Relaxed structures from a DFT study of interstitial H in amorphous In-Ga-Zn oxide (In:Ga:Zn = 1:3:6)

They can include metastable forms and reference structures, such as a clean host or a free molecule. Learned potentials proposed many of the starting structures, and made any amorphous part.

A periodic cell (Ga21HIn7O84Zn42, charge +1), relaxed in r2SCAN:
155
Lattice="12.5908 0 0 0 12.5908 0 0 0 12.5908" pbc="T T T"
O 7.576 7.325 0.181
O 2.757 7.596 0.205
Zn 1.527 0.51 0.321
Ga 1.341 6.501 0.407
O 11.255 4.303 0.74
O 10.696 9.265 0.706
Zn 0.507 3.413 0.841
Zn 10.754 7.312 1.057
O 7.716 0.309 1.25
Ga 9.509 0.795 1.196
O 1.819 4.907 1.214
Ga 11.756 10.739 1.169
Zn 8.958 10.21 1.334
O 3.603 2.243 1.435
Zn 4.638 11.02 1.414
O 5.388 9.142 1.534
O 10.267 11.766 1.469
Ga 6.583 3.291 1.555
O 8.323 4.08 1.577
Zn 3.531 4.123 1.722
O 5.638 4.91 1.726
O 0.053 7.018 1.739
In 7.564 6.095 1.764
O 2.872 10.303 1.808
In 3.469 8.375 1.983
O 1.71 0.247 2.334
O 9.516 6.628 2.338
Zn 10.233 3.712 2.444
O 9.913 1.802 2.707
Zn 0.288 5.243 2.726
O 0.074 10.293 2.708
O 0.721 3.129 2.796
Zn 6.708 0.456 2.898
O 4.928 12.234 2.895
Zn 3.547 1.102 2.953
Ga 1.739 11.055 3.022
O 6.458 2.36 3.102
O 8.101 10.063 3.071
Zn 6.473 8.986 3.203
Zn 0.448 1.34 3.256
O 3.515 6.833 3.271
Zn 12.538 8.425 3.304
Zn 5.001 5.679 3.47
O 6.738 6.97 3.539
O 3.812 3.997 3.725
O 11.204 4.713 3.805
Ga 10.145 6.231 3.983
Zn 2.057 3.614 4.229
Ga 10.1 1.071 4.371
O 1.553 8.493 4.373
O 1.16 5.509 4.492
O 11.172 7.63 4.53
Ga 8.325 10.958 4.645
O 11.899 0.941 4.651
In 5.338 2.924 4.737
Ga 2.346 6.909 4.716
O 5.391 9.61 4.663
O 2.479 11.197 4.7
O 7.31 12.537 4.708
In 4.594 11.532 4.866
O 4.025 1.254 4.954
O 9.93 11.884 5.013
O 8.907 5.466 5.13
O 5.813 4.982 5.245
Ga 7.224 6.186 5.166
Zn 12.408 4.545 5.487
O 9.188 2.114 5.612
Zn 1.658 9.833 5.833
O 1.225 3.047 5.853
O 12.282 10.08 5.957
O 7.95 9.939 6.106
Ga 7.738 1.068 6.16
Ga 11.33 11.603 6.249
Zn 12.275 1.949 6.266
Zn 9.485 3.958 6.313
O 3.22 6.691 6.284
Zn 6.172 8.975 6.297
In 11.322 8.332 6.444
O 6.397 2.311 6.456
Zn 4.542 5.286 6.677
O 7.088 7.179 6.671
O 11.354 3.653 6.838
O 5.054 11.844 6.879
O 12.231 0.294 7.213
In 4.122 1.23 7.159
O 3.861 3.449 7.352
Zn 1.957 3.603 7.548
O 9.635 8.214 7.646
O 2.312 9.301 7.617
O 8.062 0.223 7.746
O 0.032 7.418 7.713
Ga 8.839 9.941 7.699
H 0.275 6.462 7.824
O 4.928 8.879 7.776
O 10.393 10.941 7.786
Ga 8.404 6.842 7.937
Ga 3.507 7.667 7.866
O 2.662 12.523 7.939
O 9.058 5.089 7.968
Zn 3.677 10.738 7.985
Zn 6.492 2.848 8.358
O 0.932 5.038 8.42
O 4.512 6.099 8.439
Ga 1.004 0.366 8.463
Zn 12.131 3.659 8.66
In 6.341 12.169 8.732
O 5.29 1.416 8.918
O 1.007 2.197 8.903
Zn 1.004 8.594 8.945
O 7.544 10.146 8.977
Zn 4.213 4.176 9.237
O 8.161 2.695 9.413
Ga 11.111 11.538 9.43
Zn 8.867 0.925 9.468
Zn 5.856 9.22 9.452
Ga 9.232 4.176 9.558
O 7.687 7.14 9.588
O 2.494 7.35 9.558
O 4.894 10.981 9.585
O 0.379 11.632 9.622
O 6.053 4.359 9.663
Zn 5.901 6.407 9.742
O 10.709 0.693 9.776
Ga 1.778 5.651 9.957
O 10.973 3.835 10.179
O 2.772 4.159 10.452
O 10.267 10.35 10.527
O 0.211 9.007 10.617
O 7.588 12.457 10.617
Zn 1.952 2.402 10.683
Zn 8.419 10.57 10.682
O 5.277 8.061 10.885
Zn 3.849 11.825 10.929
Zn 6.942 3.395 11.042
Zn 3.333 8.399 11.107
O 2.746 10.249 11.12
Ga 0.981 10.588 11.097
Zn 11.388 1.779 11.192
O 8.526 4.702 11.213
Zn 8.551 6.722 11.262
Zn 11.026 8.749 11.276
O 0.642 5.951 11.382
O 2.908 0.861 11.489
Zn 11.442 5.265 11.53
O 10.446 6.94 11.693
O 0.502 2.07 12.067
O 9.819 1.828 12.338
Ga 6.97 12.164 12.331
Zn 6.307 8.701 12.448
O 7.581 10.334 12.441
Zn 4.503 1.52 12.518
O 6.204 2.515 12.515
O 5.145 12.16 12.505
Zn 9.466 3.691 12.572
O 0.339 11.512 12.558

A periodic cell (Ga21HIn7O84Zn42, charge +1), relaxed in HSE06:
155
Lattice="12.5908 0 0 0 12.5908 0 0 0 12.5908" pbc="T T T"
O 7.556 7.288 0.177
O 2.756 7.589 0.203
Zn 1.528 0.504 0.315
Ga 1.339 6.497 0.407
O 11.248 4.302 0.732
O 10.707 9.269 0.712
Zn 0.497 3.419 0.838
Zn 10.75 7.313 1.055
Ga 9.505 0.792 1.207
O 1.818 4.91 1.21
Ga 11.764 10.738 1.17
O 7.719 0.292 1.25
Zn 8.969 10.225 1.342
O 3.615 2.235 1.447
Zn 4.654 11.014 1.439
O 5.404 9.135 1.537
O 10.283 11.772 1.461
Ga 6.579 3.303 1.558
O 8.319 4.084 1.584
Zn 3.524 4.11 1.727
O 5.645 4.92 1.732
O 0.054 7.018 1.734
In 7.565 6.089 1.77
O 2.893 10.281 1.832
In 3.498 8.361 1.952
O 1.716 0.235 2.337
O 9.509 6.63 2.336
Zn 10.234 3.703 2.448
O 9.896 1.794 2.717
Zn 0.293 5.249 2.726
O 0.084 10.29 2.702
O 0.731 3.132 2.792
Zn 6.715 0.466 2.909
O 4.938 12.226 2.922
Zn 3.557 1.09 2.959
Ga 1.746 11.046 3.018
O 6.443 2.367 3.097
O 8.122 10.06 3.084
Zn 0.455 1.343 3.245
Zn 6.492 8.982 3.212
O 3.525 6.87 3.283
Zn 12.531 8.423 3.307
Zn 4.997 5.688 3.469
O 6.751 6.962 3.54
O 3.817 4.006 3.726
O 11.203 4.723 3.798
Ga 10.135 6.231 3.976
Zn 2.06 3.631 4.233
Ga 10.101 1.065 4.378
O 1.515 8.48 4.411
O 1.168 5.515 4.487
O 11.152 7.629 4.534
O 11.896 0.971 4.633
In 5.339 2.932 4.731
Ga 2.345 6.917 4.716
O 5.414 9.617 4.667
Ga 8.344 10.959 4.653
O 2.48 11.181 4.698
O 7.359 12.55 4.699
In 4.579 11.508 4.868
O 4.027 1.275 4.96
O 9.954 11.876 5.017
O 8.904 5.458 5.118
O 5.807 4.987 5.246
Ga 7.224 6.175 5.165
Zn 12.409 4.536 5.469
O 9.199 2.106 5.62
Zn 1.635 9.832 5.841
O 1.223 3.055 5.851
O 12.259 10.064 6.005
O 7.964 9.949 6.114
Ga 7.739 1.08 6.156
Zn 12.276 1.946 6.255
Zn 9.49 3.958 6.31
O 3.219 6.699 6.281
Zn 6.186 8.974 6.3
Ga 11.314 11.588 6.282
O 6.412 2.333 6.435
In 11.324 8.303 6.441
Zn 4.523 5.281 6.674
O 7.112 7.179 6.659
O 11.356 3.652 6.83
O 5.04 11.85 6.861
In 4.114 1.229 7.143
O 12.234 0.289 7.201
O 3.849 3.446 7.356
Zn 1.944 3.592 7.555
O 9.641 8.213 7.637
O 2.317 9.301 7.62
O 8.039 0.238 7.745
O 0.02 7.399 7.715
Ga 8.841 9.934 7.707
H 0.272 6.449 7.829
O 4.93 8.877 7.77
O 10.373 10.961 7.813
Ga 8.413 6.84 7.935
Ga 3.511 7.67 7.86
O 2.651 12.539 7.92
O 9.062 5.089 7.969
Zn 3.667 10.751 7.983
Zn 6.489 2.847 8.347
O 0.924 5.043 8.421
O 4.514 6.106 8.432
Ga 0.996 0.369 8.454
Zn 12.119 3.671 8.652
In 6.332 12.178 8.72
O 5.287 1.411 8.882
O 0.997 2.194 8.9
Zn 1.004 8.575 8.934
O 7.544 10.146 8.976
Zn 4.208 4.188 9.23
O 8.155 2.7 9.408
Zn 5.841 9.24 9.444
Ga 11.107 11.545 9.449
Zn 8.853 0.927 9.465
Ga 9.225 4.175 9.556
O 7.696 7.123 9.582
O 2.494 7.341 9.551
O 4.891 11.002 9.572
O 0.373 11.649 9.627
O 6.043 4.356 9.657
Zn 5.903 6.41 9.734
O 10.694 0.693 9.788
Ga 1.772 5.648 9.954
O 10.964 3.848 10.171
O 2.761 4.157 10.438
O 10.265 10.357 10.536
O 0.207 9.021 10.598
O 7.571 12.455 10.617
Zn 1.946 2.395 10.681
Zn 8.416 10.58 10.675
O 5.281 8.077 10.879
Zn 3.856 11.814 10.949
Zn 6.934 3.405 11.037
Zn 3.331 8.39 11.099
O 2.743 10.245 11.111
Ga 0.983 10.59 11.086
Zn 11.377 1.779 11.204
O 8.527 4.692 11.21
Zn 8.551 6.709 11.264
Zn 11.034 8.757 11.28
O 0.646 5.951 11.383
O 2.917 0.863 11.493
Zn 11.441 5.274 11.521
O 10.444 6.948 11.692
O 0.501 2.065 12.072
Ga 6.972 12.151 12.333
O 9.82 1.828 12.359
Zn 6.322 8.69 12.449
O 7.59 10.332 12.441
Zn 4.51 1.517 12.529
O 6.202 2.532 12.521
O 5.151 12.149 12.519
Zn 9.459 3.69 12.579
O 0.351 11.496 12.559

A periodic cell (Ga21HIn7O84Zn42, net moment 1 μB), relaxed in r2SCAN:
155
Lattice="12.5908 0 0 0 12.5908 0 0 0 12.5908" pbc="T T T"
O 7.569 7.318 0.128
O 2.691 7.531 0.165
Zn 1.479 0.41 0.305
Ga 1.236 6.484 0.424
O 11.134 4.251 0.645
O 10.672 9.257 0.651
Zn 0.276 3.404 0.938
Zn 10.718 7.298 1.027
Ga 11.742 10.717 1.115
O 7.692 0.284 1.23
Ga 9.479 0.779 1.181
O 1.572 4.908 1.302
Zn 8.942 10.211 1.304
Zn 4.66 10.948 1.405
O 10.266 11.757 1.425
O 3.803 2.212 1.547
Ga 6.48 3.314 1.532
O 8.268 4.051 1.494
O 5.39 9.071 1.515
In 7.53 6.108 1.745
O 5.719 4.983 1.763
O 12.585 7.031 1.755
O 2.888 10.221 1.781
In 3.476 8.281 1.929
Zn 2.916 3.772 2.052
O 1.774 0.184 2.294
O 9.46 6.647 2.286
Zn 10.049 3.767 2.402
O 0.078 10.305 2.65
O 9.883 1.809 2.665
Zn 6.719 0.473 2.9
O 0.988 3.092 2.889
O 4.991 12.137 2.886
Zn 3.612 0.986 2.975
Zn 0.289 5.185 2.98
O 8.081 10.12 3.042
Ga 1.765 10.989 2.99
O 6.458 2.375 3.085
O 3.396 6.758 3.243
Zn 12.508 8.438 3.23
Zn 6.498 8.975 3.2
Zn 0.609 1.304 3.296
Zn 4.897 5.595 3.41
O 6.73 7.011 3.531
O 11.129 4.707 3.649
O 3.687 3.978 3.876
Ga 10.158 6.246 3.92
Ga 10.15 1.118 4.327
O 11.035 7.785 4.371
O 1.49 8.469 4.365
O 11.948 1.004 4.604
Ga 8.349 11.005 4.62
O 7.36 0.005 4.705
In 5.344 2.928 4.727
Zn 1.978 3.661 4.7
Ga 2.302 6.902 4.742
O 5.393 9.561 4.66
O 2.499 11.158 4.666
O 1.094 5.468 4.844
O 4.137 1.171 4.923
In 4.625 11.477 4.866
O 9.962 11.929 4.964
O 8.908 5.467 5.06
Ga 7.218 6.179 5.115
O 5.788 5.003 5.193
O 9.313 2.157 5.619
Zn 1.632 9.821 5.814
O 12.279 10.172 5.918
Ga 7.817 1.149 6.143
O 1.66 2.466 6.111
O 7.96 9.956 6.061
Zn 12.368 2.083 6.151
Zn 9.732 4.051 6.201
Ga 11.328 11.684 6.239
H 11.117 6.11 6.338
O 3.28 6.73 6.252
In 11.293 8.4 6.316
Zn 6.193 8.937 6.284
O 6.487 2.391 6.402
O 7.117 7.163 6.642
Zn 4.557 5.293 6.665
Zn 0.087 5.529 6.67
O 11.581 3.74 6.831
O 5.011 11.82 6.877
In 4.003 1.211 7.087
O 12.167 0.412 7.194
O 0.181 7.396 7.305
O 3.959 3.482 7.39
O 9.659 8.253 7.621
O 2.293 9.276 7.597
O 8.058 0.245 7.718
Zn 2.049 3.389 7.74
Ga 8.831 9.959 7.664
O 10.367 10.986 7.749
Ga 3.503 7.676 7.847
O 4.922 8.893 7.759
O 9.141 5.104 7.922
Ga 8.457 6.847 7.891
O 2.616 12.472 7.934
Zn 3.653 10.72 7.988
Zn 6.418 2.867 8.3
Ga 0.955 0.344 8.412
O 0.969 4.892 8.384
O 4.515 6.128 8.434
Zn 12.123 3.457 8.698
In 6.307 12.189 8.664
O 5.231 1.408 8.822
Zn 0.89 8.438 8.781
O 7.518 10.164 8.928
O 0.997 2.111 9.051
Zn 4.209 4.242 9.273
O 8.114 2.696 9.368
Zn 5.835 9.245 9.44
Ga 11.067 11.542 9.402
Zn 8.838 0.934 9.455
Ga 9.216 4.158 9.493
O 7.716 7.15 9.537
O 2.431 7.313 9.512
O 6.053 4.381 9.644
O 4.882 10.998 9.582
O 0.332 11.6 9.558
Zn 5.934 6.429 9.7
O 10.685 0.696 9.771
Ga 1.726 5.628 9.933
O 10.944 3.78 10.156
O 2.73 4.14 10.439
O 0.147 8.951 10.458
O 10.227 10.349 10.495
Zn 8.377 10.578 10.641
O 7.544 12.462 10.587
Zn 1.93 2.39 10.799
O 5.247 8.061 10.852
Zn 3.822 11.786 10.946
Zn 6.929 3.385 11.004
Ga 0.943 10.511 10.977
O 8.516 4.698 11.143
Zn 3.286 8.341 11.069
O 2.711 10.201 11.062
Zn 11.372 1.743 11.217
Zn 8.545 6.705 11.226
Zn 10.987 8.739 11.223
O 0.6 5.912 11.364
O 2.895 0.838 11.545
Zn 11.388 5.229 11.494
O 10.44 6.93 11.652
O 0.459 2.03 12.172
O 9.755 1.762 12.283
Ga 6.946 12.158 12.307
Zn 6.3 8.683 12.41
O 7.559 10.328 12.409
Zn 4.499 1.502 12.525
O 6.175 2.518 12.477
Zn 9.373 3.618 12.501
O 0.323 11.431 12.468
O 5.122 12.125 12.503

A periodic cell (Ga21HIn7O84Zn42, net moment 1 μB), relaxed in HSE06:
155
Lattice="12.5908 0 0 0 12.5908 0 0 0 12.5908" pbc="T T T"
O 7.55 7.284 0.122
O 2.691 7.527 0.166
Zn 1.485 0.408 0.302
Ga 1.238 6.479 0.422
O 11.142 4.252 0.636
O 10.68 9.259 0.647
Zn 0.288 3.407 0.915
Zn 10.721 7.3 1.02
Ga 11.748 10.713 1.11
O 7.694 0.27 1.227
Ga 9.476 0.773 1.186
O 1.58 4.906 1.292
Zn 8.951 10.219 1.307
Zn 4.668 10.945 1.426
O 10.277 11.759 1.411
O 3.752 2.184 1.537
Ga 6.497 3.329 1.529
O 8.278 4.059 1.504
O 5.398 9.067 1.516
In 7.54 6.109 1.749
O 12.589 7.029 1.747
O 5.736 4.992 1.763
O 2.901 10.206 1.8
In 3.495 8.276 1.904
Zn 2.926 3.771 2.045
O 1.76 0.168 2.301
O 9.457 6.667 2.286
Zn 10.062 3.748 2.403
O 0.081 10.291 2.64
O 9.868 1.795 2.673
Zn 6.717 0.481 2.901
O 0.986 3.094 2.875
O 4.993 12.133 2.908
Zn 3.61 0.977 2.98
Zn 0.284 5.182 2.966
O 8.097 10.112 3.05
Ga 1.761 10.977 2.986
O 6.429 2.379 3.069
O 3.426 6.788 3.244
Zn 12.504 8.428 3.238
Zn 6.509 8.968 3.206
Zn 0.601 1.308 3.286
Zn 4.913 5.603 3.41
O 6.752 7 3.535
O 11.125 4.718 3.638
O 3.703 3.982 3.864
Ga 10.149 6.245 3.91
Ga 10.143 1.113 4.334
O 11.054 7.747 4.399
O 1.484 8.462 4.37
O 11.937 1.023 4.591
Ga 8.359 11.009 4.617
O 7.406 0.024 4.687
In 5.347 2.931 4.72
Zn 1.989 3.655 4.673
Ga 2.319 6.91 4.726
O 5.402 9.566 4.659
O 2.494 11.144 4.662
O 1.113 5.474 4.815
O 4.139 1.186 4.928
In 4.6 11.455 4.863
O 9.977 11.921 4.961
O 8.92 5.476 5.07
Ga 7.226 6.169 5.12
O 5.791 5.003 5.196
O 9.316 2.153 5.626
Zn 1.611 9.812 5.812
O 12.257 10.163 5.939
Ga 7.817 1.156 6.138
Zn 12.359 2.088 6.144
O 1.644 2.491 6.097
O 7.959 9.977 6.061
Zn 9.735 4.054 6.21
O 3.261 6.721 6.253
In 11.262 8.41 6.316
Zn 6.197 8.939 6.283
Ga 11.318 11.681 6.25
O 6.497 2.405 6.381
Zn 0.171 5.479 6.616
O 7.131 7.166 6.633
Zn 4.542 5.285 6.662
O 11.585 3.759 6.814
H 11.168 6.283 6.925
O 4.998 11.815 6.857
In 4.011 1.2 7.073
O 12.17 0.408 7.181
O 0.123 7.367 7.299
O 3.955 3.471 7.392
O 9.637 8.278 7.616
O 2.291 9.266 7.59
O 8.034 0.25 7.712
Zn 2.048 3.36 7.746
Ga 8.817 9.98 7.665
Ga 3.502 7.675 7.839
O 4.919 8.884 7.751
O 10.352 11.002 7.755
O 9.126 5.108 7.929
Ga 8.457 6.854 7.891
O 2.607 12.491 7.912
Zn 3.635 10.726 7.982
Zn 6.42 2.863 8.288
Ga 0.948 0.348 8.402
O 0.991 4.882 8.389
O 4.512 6.131 8.428
Zn 12.121 3.489 8.682
In 6.296 12.187 8.652
O 5.237 1.399 8.788
Zn 0.888 8.417 8.771
O 7.507 10.173 8.926
O 0.984 2.109 9.046
Zn 4.207 4.246 9.264
Zn 8.821 0.933 9.45
O 8.11 2.699 9.362
Zn 5.813 9.261 9.429
Ga 11.064 11.544 9.405
Ga 9.208 4.157 9.492
O 7.717 7.138 9.535
O 2.428 7.301 9.504
O 6.046 4.378 9.636
O 4.87 11.014 9.564
O 0.326 11.613 9.557
Zn 5.931 6.431 9.693
O 10.666 0.687 9.779
Ga 1.734 5.617 9.934
O 10.937 3.796 10.14
O 2.736 4.133 10.44
O 0.14 8.963 10.438
O 10.22 10.346 10.481
Zn 8.374 10.586 10.633
O 7.529 12.459 10.588
Zn 1.93 2.377 10.79
O 5.245 8.075 10.846
Zn 6.92 3.393 10.998
Ga 0.94 10.514 10.965
Zn 3.825 11.774 10.96
O 8.516 4.685 11.143
Zn 3.279 8.334 11.062
O 2.703 10.197 11.054
Zn 11.363 1.735 11.219
Zn 8.545 6.691 11.226
Zn 10.991 8.743 11.218
O 0.609 5.91 11.362
O 2.904 0.834 11.542
Zn 11.393 5.238 11.48
O 10.438 6.933 11.646
O 0.46 2.021 12.165
O 9.762 1.765 12.302
Ga 6.947 12.142 12.307
Zn 6.307 8.67 12.412
O 7.566 10.323 12.405
Zn 4.505 1.498 12.536
O 6.17 2.537 12.484
Zn 9.383 3.624 12.507
O 0.332 11.419 12.466
O 5.128 12.115 12.512

A periodic cell (Ga21HIn7O84Zn42, charge -1), relaxed in r2SCAN:
155
Lattice="12.5908 0 0 0 12.5908 0 0 0 12.5908" pbc="T T T"
O 2.65 7.645 0.226
Zn 1.461 0.46 0.256
Zn 9.597 3.856 0.337
Ga 1.363 6.368 0.419
O 11.354 4.615 0.572
O 10.785 9.235 0.708
Zn 0.404 3.568 0.833
O 2 4.717 0.827
Zn 10.831 7.139 0.972
Ga 11.773 10.768 1.107
O 7.71 0.269 1.257
Ga 9.479 0.845 1.263
Zn 9.027 10.155 1.353
O 10.285 11.799 1.442
Ga 6.254 3.21 1.542
Zn 4.741 10.973 1.453
O 4.244 2.311 1.567
O 8.11 4.083 1.595
O 5.381 9.055 1.564
O 5.49 4.915 1.734
In 7.408 6.083 1.691
Zn 3.473 4.099 1.79
O 0.096 6.866 1.789
O 2.932 10.352 1.79
In 3.399 8.38 2.017
O 9.321 6.914 2.135
O 1.84 0.387 2.283
O 0.163 10.396 2.624
O 0.684 3.371 2.824
O 9.574 1.773 2.874
O 5.059 12.199 2.903
Zn 6.802 0.525 2.962
Zn 3.715 1.125 2.984
Ga 1.812 11.168 2.977
Zn 12.379 5.159 3.062
Zn 0.052 8.478 3.108
O 8.127 10.027 3.075
Zn 0.574 1.534 3.171
O 6.609 2.443 3.189
O 3.361 6.737 3.205
Zn 6.525 8.887 3.215
Zn 9.026 3.654 3.331
Zn 4.903 5.671 3.501
O 6.68 6.868 3.545
O 3.701 3.921 3.773
O 10.62 4.891 3.759
Ga 9.926 6.602 3.834
O 1.639 8.551 4.244
O 11.227 7.85 4.266
Ga 10.17 0.968 4.384
Zn 1.928 3.778 4.44
O 11.978 1.023 4.487
Ga 8.376 10.928 4.646
Ga 2.252 6.904 4.697
O 5.435 9.547 4.66
O 2.553 11.234 4.656
O 7.413 12.532 4.745
In 5.386 2.974 4.783
O 0.968 5.546 4.755
O 4.205 1.197 4.946
In 4.69 11.493 4.864
O 8.293 4.444 4.987
H 8.947 6.967 5.024
O 10.039 11.776 4.986
Ga 7.276 5.957 5.133
O 5.625 5.033 5.258
O 9.424 1.947 5.776
Zn 1.687 9.855 5.755
O 1.576 2.662 5.928
O 12.344 10.151 6.014
Zn 12.337 2.132 6.052
O 7.966 9.918 6.107
Ga 7.835 1.082 6.204
Zn 9.699 3.971 6.219
In 11.277 8.394 6.246
O 3.145 6.693 6.273
Zn 6.238 8.823 6.255
Ga 11.36 11.637 6.324
O 6.457 2.279 6.483
Zn 0.199 5.492 6.614
O 7.14 7.026 6.626
Zn 4.454 5.282 6.728
O 11.565 3.822 6.773
O 5.07 11.799 6.889
O 12.2 0.454 7.13
In 4.157 1.201 7.123
O 12.581 7.284 7.311
O 3.986 3.42 7.428
O 2.312 9.287 7.543
Zn 2.07 3.359 7.623
O 9.665 8.253 7.604
O 4.959 8.838 7.719
Ga 8.85 9.958 7.705
O 8.072 0.174 7.781
Ga 3.491 7.684 7.836
O 10.383 11.001 7.833
Ga 8.467 6.839 7.915
O 2.659 12.508 7.881
O 9.225 5.135 7.964
Zn 3.654 10.723 7.956
O 1.049 4.882 8.349
Ga 0.991 0.376 8.354
Zn 6.493 2.845 8.379
O 4.483 6.11 8.472
Zn 12.177 3.487 8.613
Zn 0.834 8.385 8.672
In 6.334 12.143 8.735
O 5.3 1.384 8.919
O 1.048 2.135 8.982
O 7.543 10.122 8.984
Zn 4.28 4.17 9.307
O 8.204 2.719 9.374
Zn 5.828 9.208 9.413
Zn 8.843 0.926 9.477
Ga 9.313 4.173 9.543
O 7.699 7.15 9.544
O 2.422 7.362 9.473
Ga 11.084 11.593 9.482
O 0.352 11.681 9.542
O 4.863 10.964 9.568
O 6.115 4.383 9.703
Zn 5.913 6.425 9.744
O 10.681 0.74 9.85
Ga 1.796 5.638 9.888
O 11.058 3.786 10.119
O 0.123 9.026 10.34
O 2.774 4.146 10.423
O 10.262 10.424 10.61
O 7.591 12.423 10.636
Zn 8.399 10.525 10.692
Zn 1.931 2.429 10.77
O 5.193 8.083 10.84
Ga 0.947 10.542 10.925
Zn 3.838 11.774 10.961
Zn 7.099 3.457 11.085
Zn 3.237 8.353 11.081
O 2.703 10.224 11.06
Zn 11.338 1.884 11.247
O 8.688 4.664 11.246
Zn 8.556 6.674 11.225
Zn 11.04 8.779 11.247
Zn 11.479 5.327 11.342
O 0.673 6.045 11.289
O 2.933 0.871 11.546
O 10.437 6.991 11.589
O 0.483 2.081 12.14
Zn 4.563 1.488 12.44
O 6.255 2.478 12.423
Zn 6.241 8.665 12.424
O 0.343 11.467 12.437
Ga 6.987 12.112 12.35
O 9.882 1.973 12.511
O 7.59 10.262 12.467
O 5.158 12.087 12.49
O 7.283 7.093 12.555

A periodic cell (Ga21HIn7O84Zn42, charge -1), relaxed in HSE06:
155
Lattice="12.5908 0 0 0 12.5908 0 0 0 12.5908" pbc="T T T"
O 2.657 7.632 0.214
Zn 1.463 0.458 0.253
Zn 9.596 3.851 0.336
Ga 1.358 6.368 0.413
O 11.358 4.604 0.558
O 10.791 9.244 0.703
Zn 0.412 3.57 0.826
O 2 4.73 0.839
Zn 10.824 7.155 0.97
Ga 11.779 10.769 1.104
O 7.713 0.256 1.257
Ga 9.476 0.84 1.277
Zn 9.035 10.168 1.359
O 10.297 11.804 1.439
Ga 6.26 3.224 1.548
Zn 4.747 10.97 1.471
O 4.226 2.307 1.575
O 8.111 4.092 1.607
O 5.397 9.053 1.559
O 5.493 4.92 1.738
In 7.414 6.081 1.698
Zn 3.48 4.099 1.788
O 0.096 6.874 1.776
O 2.947 10.325 1.812
In 3.433 8.363 1.972
O 9.317 6.915 2.134
O 1.835 0.37 2.289
O 0.171 10.391 2.613
O 0.691 3.363 2.818
O 9.561 1.762 2.887
O 5.058 12.192 2.925
Zn 6.801 0.527 2.968
Zn 3.715 1.113 2.988
Ga 1.816 11.152 2.975
Zn 12.394 5.158 3.06
Zn 0.045 8.477 3.115
O 8.14 10.028 3.084
Zn 0.567 1.526 3.168
O 6.58 2.44 3.184
O 3.382 6.784 3.223
Zn 6.536 8.888 3.222
Zn 9.055 3.665 3.331
Zn 4.904 5.678 3.505
O 6.692 6.861 3.544
O 10.63 4.909 3.737
O 3.705 3.94 3.778
Ga 9.921 6.605 3.83
O 11.208 7.861 4.268
O 1.597 8.543 4.284
Ga 10.159 0.966 4.397
Zn 1.927 3.787 4.434
O 11.962 1.042 4.481
Ga 2.255 6.915 4.699
O 5.453 9.558 4.663
Ga 8.384 10.929 4.653
O 2.551 11.22 4.654
O 7.443 12.54 4.739
In 5.377 2.976 4.777
O 0.98 5.555 4.751
In 4.67 11.476 4.866
O 4.202 1.208 4.953
O 8.317 4.461 4.981
H 8.953 6.977 5.03
O 10.046 11.775 4.992
Ga 7.276 5.95 5.133
O 5.633 5.025 5.259
O 9.419 1.944 5.787
Zn 1.661 9.856 5.765
O 1.568 2.672 5.92
O 12.32 10.143 6.048
Zn 12.336 2.13 6.05
O 7.973 9.928 6.114
Ga 7.827 1.087 6.201
Zn 9.687 3.963 6.246
In 11.274 8.381 6.239
O 3.149 6.696 6.27
Zn 6.246 8.825 6.258
Ga 11.344 11.632 6.342
O 6.462 2.293 6.465
Zn 0.198 5.489 6.612
O 7.157 7.023 6.618
Zn 4.446 5.277 6.721
O 11.563 3.821 6.779
O 5.059 11.801 6.875
O 12.202 0.445 7.125
In 4.156 1.197 7.112
O 12.557 7.277 7.315
O 3.978 3.414 7.428
O 2.319 9.286 7.546
Zn 2.063 3.347 7.621
O 9.664 8.252 7.589
O 4.96 8.832 7.716
Ga 8.852 9.953 7.708
O 8.049 0.189 7.781
Ga 3.496 7.682 7.83
O 10.364 11.016 7.846
Ga 8.473 6.837 7.911
O 2.653 12.523 7.866
O 9.22 5.131 7.974
Zn 3.647 10.734 7.956
Ga 0.987 0.376 8.348
O 1.052 4.88 8.348
Zn 6.491 2.841 8.37
O 4.487 6.112 8.464
Zn 12.177 3.498 8.618
Zn 0.839 8.376 8.664
In 6.327 12.145 8.723
O 5.3 1.376 8.889
O 1.043 2.13 8.978
O 7.545 10.123 8.982
Zn 4.272 4.182 9.294
O 8.198 2.721 9.375
Zn 5.819 9.224 9.404
Zn 8.832 0.927 9.475
Ga 9.306 4.169 9.55
O 7.709 7.135 9.538
O 2.425 7.351 9.463
Ga 11.083 11.597 9.488
O 0.348 11.691 9.544
O 4.862 10.98 9.557
O 6.104 4.376 9.699
Zn 5.917 6.424 9.735
O 10.667 0.734 9.864
Ga 1.795 5.633 9.885
O 11.049 3.793 10.116
O 0.128 9.034 10.33
O 2.769 4.144 10.416
O 10.262 10.421 10.6
O 7.577 12.421 10.636
Zn 8.402 10.539 10.684
Zn 1.934 2.418 10.765
O 5.202 8.094 10.835
Ga 0.949 10.544 10.918
Zn 3.846 11.765 10.975
Zn 7.085 3.461 11.08
Zn 3.24 8.349 11.066
O 2.7 10.223 11.055
O 8.685 4.656 11.248
Zn 8.554 6.663 11.227
Zn 11.049 8.782 11.241
Zn 11.33 1.882 11.257
Zn 11.478 5.336 11.342
O 0.678 6.043 11.285
O 2.943 0.869 11.551
O 10.433 6.998 11.587
O 0.487 2.075 12.139
O 6.25 2.495 12.437
Zn 6.261 8.654 12.421
O 0.351 11.457 12.435
Ga 6.991 12.101 12.351
Zn 4.569 1.482 12.462
O 9.888 1.967 12.534
O 7.599 10.262 12.462
O 5.166 12.079 12.501
O 7.28 7.071 12.563
